Relaxed structures: Pca21 HfO2(210) on R-3 MgTiO3(01-12)

1 cell of HfO2(210) on 2 of MgTiO3(01-12), with [001] along [2-1-10]; the film is strained by +0.1% and −3.7% in the plane and +1.6% along its normal. The learned potential PET-MAD placed the film on the substrate, for up to three pairs of terminations. DFT then relaxed up to 6 Å on each side of the interface, with the rest of the substrate held and the rest of the film rigid, and the same atoms of each slab alone.

The interface (32 Hf, 20 Mg, 124 O and 20 Ti atoms), relaxed in r2SCAN+rVV10:
196
Lattice="5.0446 0 0 0 10.8916 0 0 0 50.4" pbc="T T F"
O 4.338 3.89 6.779
O 4.338 9.336 6.779
O 3.439 1.094 6.904
O 3.439 6.54 6.904
Mg 2.654 2.95 7.209
Mg 2.654 8.396 7.209
Ti 4.856 0.079 7.304
Ti 4.856 5.525 7.304
O 1.063 1.642 7.775
O 1.063 7.088 7.775
O 1.584 4.521 7.927
O 1.584 9.967 7.927
Ti 2.415 0.558 8.658
Mg 0.066 3.153 8.669
Ti 2.415 6.004 8.658
Mg 0.066 8.599 8.669
O 4.203 5.251 9.026
O 4.203 10.697 9.026
O 3.238 2.476 9.149
O 3.238 7.921 9.149
O 1.809 0.663 10.412
O 1.809 6.109 10.412
O 0.849 3.347 10.549
O 0.849 8.793 10.549
Ti 2.535 2.595 10.845
Ti 2.535 8.041 10.845
Mg 5.041 5.286 10.865
Mg 5.041 10.732 10.865
O 3.511 3.998 11.585
O 3.511 9.444 11.585
O 4.061 1.432 11.671
O 4.061 6.878 11.671
Mg 2.522 0.131 12.396
Ti 0 2.844 12.402
Mg 2.522 5.576 12.396
Ti 0 8.29 12.402
O 1.681 2.078 12.69
O 1.681 7.523 12.69
O 0.697 4.775 12.806
O 0.697 10.221 12.806
O 4.348 2.989 14.13
O 4.348 8.435 14.13
O 3.364 0.241 14.245
O 3.364 5.687 14.245
Mg 2.522 2.188 14.54
Ti 0 4.92 14.534
Mg 2.522 7.634 14.54
Ti 0 10.366 14.534
O 0.984 0.886 15.265
O 0.984 6.332 15.265
O 1.538 3.769 15.362
O 1.538 9.215 15.362
Mg 0 2.467 16.087
Ti 2.522 5.181 16.093
Mg 0 7.913 16.087
Ti 2.522 10.626 16.093
O 4.203 4.414 16.382
O 4.203 9.86 16.382
O 3.219 1.666 16.497
O 3.219 7.112 16.497
O 1.826 5.325 17.822
O 1.826 10.771 17.822
O 0.842 2.578 17.937
O 0.842 8.023 17.937
Ti 2.522 1.811 18.226
Mg 0 4.525 18.232
Ti 2.522 7.257 18.226
Mg 0 9.97 18.232
O 3.51 3.211 18.945
O 3.502 8.663 18.935
O 4.057 0.659 19.062
O 4.063 6.103 19.053
Ti 5.04 2.051 19.803
Mg 2.52 4.781 19.764
Ti 0.009 7.511 19.765
Mg 2.526 10.248 19.772
O 1.674 1.315 20.098
O 1.677 6.732 20.068
O 0.687 3.996 20.223
O 0.689 9.487 20.169
O 4.33 7.675 21.448
O 4.327 2.231 21.528
O 3.344 4.802 21.61
O 3.352 10.329 21.618
Ti 5.018 4.052 21.916
Mg 2.594 6.78 21.912
Ti 0.038 9.677 21.893
Mg 2.502 1.386 22.03
O 1.571 8.414 22.563
O 0.943 0.12 22.728
O 0.993 5.52 22.694
O 1.486 2.958 22.848
Mg 0.083 7.267 23.245
Ti 2.585 9.715 23.399
Ti 2.457 4.438 23.509
O 3.479 6.154 23.805
O 4.217 9.007 23.775
O 3.223 0.713 23.918
Mg 5.029 1.816 23.967
O 4.151 3.705 23.968
O 0.824 7.079 25.121
O 1.683 9.622 25.104
O 1.622 4.472 25.21
Hf 4.706 5.479 25.288
Hf 2.511 0.447 25.801
O 1.066 1.886 25.841
Hf 0.08 8.645 26.19
O 3.627 2.052 26.334
O 3.698 7.19 26.338
O 4.255 10.467 26.513
Hf 2.273 3.454 26.88
O 4.026 4.596 26.941
O 1.677 0.148 27.705
Hf 4.918 1.245 27.687
O 1.49 5.17 27.846
O 1.105 8.37 27.947
Hf 2.566 6.888 27.972
O 1.097 2.731 28.466
O 3.626 8.604 28.608
O 3.592 2.848 28.69
Hf 4.886 4.414 28.97
O 4.188 6.255 29.024
O 4.189 0.248 29.28
Hf 2.403 10.034 29.284
O 1.725 6.884 30.035
Hf 4.914 7.885 30.058
O 1.664 0.8 30.39
Hf 2.394 2.647 30.36
O 1.108 4.284 30.643
O 3.647 4.373 30.81
O 1.122 9.363 30.88
O 3.623 9.438 31.008
Hf 4.909 0.171 31.33
O 4.205 2.036 31.279
Hf 2.373 5.809 31.629
O 4.236 6.858 31.64
O 1.713 2.594 32.403
Hf 4.894 3.641 32.412
Hf 2.386 9.279 32.712
O 1.686 7.413 32.763
O 1.101 0.014 33.034
O 3.647 0.089 33.164
O 1.122 5.079 33.234
O 3.623 5.154 33.362
O 4.205 8.644 33.633
Hf 4.909 6.778 33.683
Hf 2.373 1.525 33.983
O 4.236 2.574 33.994
O 1.713 9.202 34.757
Hf 4.894 10.249 34.766
O 1.686 3.129 35.116
Hf 2.386 4.995 35.066
O 1.101 6.621 35.388
O 3.647 6.696 35.518
O 1.122 0.794 35.588
O 3.623 0.869 35.716
Hf 4.909 2.494 36.037
O 4.205 4.359 35.987
Hf 2.373 8.132 36.337
O 4.236 9.182 36.347
O 1.713 4.918 37.111
Hf 4.894 5.965 37.12
Hf 2.386 0.71 37.42
O 1.686 9.736 37.47
O 1.101 2.337 37.742
O 3.647 2.412 37.872
O 1.122 7.402 37.942
O 3.623 7.477 38.07
O 4.158 0.074 38.399
Hf 4.899 9.123 38.4
Hf 2.452 3.903 38.687
O 4.277 4.966 38.741
Hf 4.947 1.721 39.432
O 1.623 0.558 39.477
Hf 2.319 7.355 39.732
O 1.693 5.48 39.767
O 1.025 8.9 40.115
O 1.23 3.111 40.219
O 3.585 8.976 40.279
O 3.756 3.254 40.398
Hf 0.101 4.764 40.891
O 3.853 6.512 41.012
O 3.962 0.86 41.098
Hf 2.25 10.392 41.151
O 1.365 7.033 41.779
Hf 4.754 8.309 41.997
Hf 2.701 2.845 42.113
O 1.442 1.237 42.167
O 1.47 4.385 42.501
O 4.002 4.462 42.593
O 0.978 9.722 42.617
Hf 2.8 6.015 42.741
O 3.518 9.859 42.738
Hf 4.759 0.514 42.907
O 3.703 1.979 43.624
O 3.999 7.306 43.556

The strained slab of Pca21 HfO2(210) alone (32 Hf and 64 O atoms), relaxed in r2SCAN+rVV10:
96
Lattice="5.0446 0 0 0 10.8916 0 0 0 32" pbc="T T F"
O 1.494 4.443 6.825
O 1.188 9.774 6.753
Hf 2.258 0.342 7.447
O 1.016 1.881 7.63
Hf 0.307 5.744 7.634
O 3.523 2.026 7.762
O 1.512 7.293 7.792
O 4.023 7.368 7.893
O 3.974 10.504 8.218
Hf 0.208 8.913 8.275
Hf 2.251 3.435 8.373
O 3.917 4.712 8.598
Hf 4.794 1.349 9.218
O 1.464 10.879 9.267
O 1.358 5.235 9.365
Hf 2.647 6.98 9.491
O 1.255 8.49 9.995
O 1.079 2.764 10.082
O 3.773 8.641 10.165
O 3.566 2.843 10.257
Hf 4.863 4.387 10.633
O 4.252 6.268 10.605
O 4.175 0.295 10.902
Hf 2.445 10.03 10.938
O 1.79 6.787 11.644
Hf 4.995 7.851 11.688
O 1.666 0.784 11.981
Hf 2.404 2.622 11.969
O 1.129 4.251 12.269
O 3.674 4.353 12.438
O 1.149 9.343 12.508
O 3.65 9.418 12.636
O 4.233 2.016 12.907
Hf 4.936 0.151 12.957
Hf 2.4 5.789 13.257
O 4.263 6.838 13.268
O 1.74 2.574 14.031
Hf 4.922 3.621 14.04
Hf 2.413 9.259 14.34
O 1.713 7.393 14.39
O 1.129 10.886 14.662
O 3.674 0.069 14.792
O 1.149 5.059 14.862
O 3.65 5.134 14.99
Hf 4.936 6.758 15.311
O 4.233 8.624 15.261
Hf 2.4 1.505 15.611
O 4.263 2.554 15.621
O 1.74 9.182 16.385
Hf 4.922 10.229 16.394
O 1.713 3.109 16.744
Hf 2.413 4.975 16.694
O 1.129 6.602 17.016
O 3.674 6.677 17.145
O 1.149 0.774 17.216
O 3.65 0.85 17.344
O 4.233 4.34 17.614
Hf 4.936 2.474 17.665
Hf 2.4 8.112 17.965
O 4.263 9.162 17.975
O 1.74 4.898 18.738
Hf 4.922 5.945 18.748
Hf 2.413 0.691 19.048
O 1.713 9.716 19.098
O 1.129 2.317 19.37
O 3.674 2.393 19.499
O 1.149 7.382 19.57
O 3.65 7.457 19.698
O 4.185 0.054 20.027
Hf 4.926 9.104 20.028
Hf 2.479 3.883 20.314
O 4.304 4.946 20.369
O 1.65 0.539 21.104
Hf 4.975 1.701 21.06
O 1.721 5.461 21.395
Hf 2.346 7.336 21.36
O 1.052 8.88 21.742
O 1.258 3.091 21.846
O 3.613 8.956 21.907
O 3.784 3.235 22.025
Hf 0.129 4.745 22.519
O 3.881 6.493 22.64
O 3.99 0.841 22.726
Hf 2.277 10.372 22.779
O 1.392 7.013 23.407
Hf 4.781 8.289 23.625
Hf 2.728 2.825 23.741
O 1.47 1.217 23.795
O 1.498 4.366 24.129
O 4.029 4.442 24.221
O 1.005 9.702 24.245
Hf 2.827 5.995 24.369
O 3.545 9.839 24.366
Hf 4.786 0.495 24.535
O 4.026 7.287 25.183
O 3.731 1.959 25.251
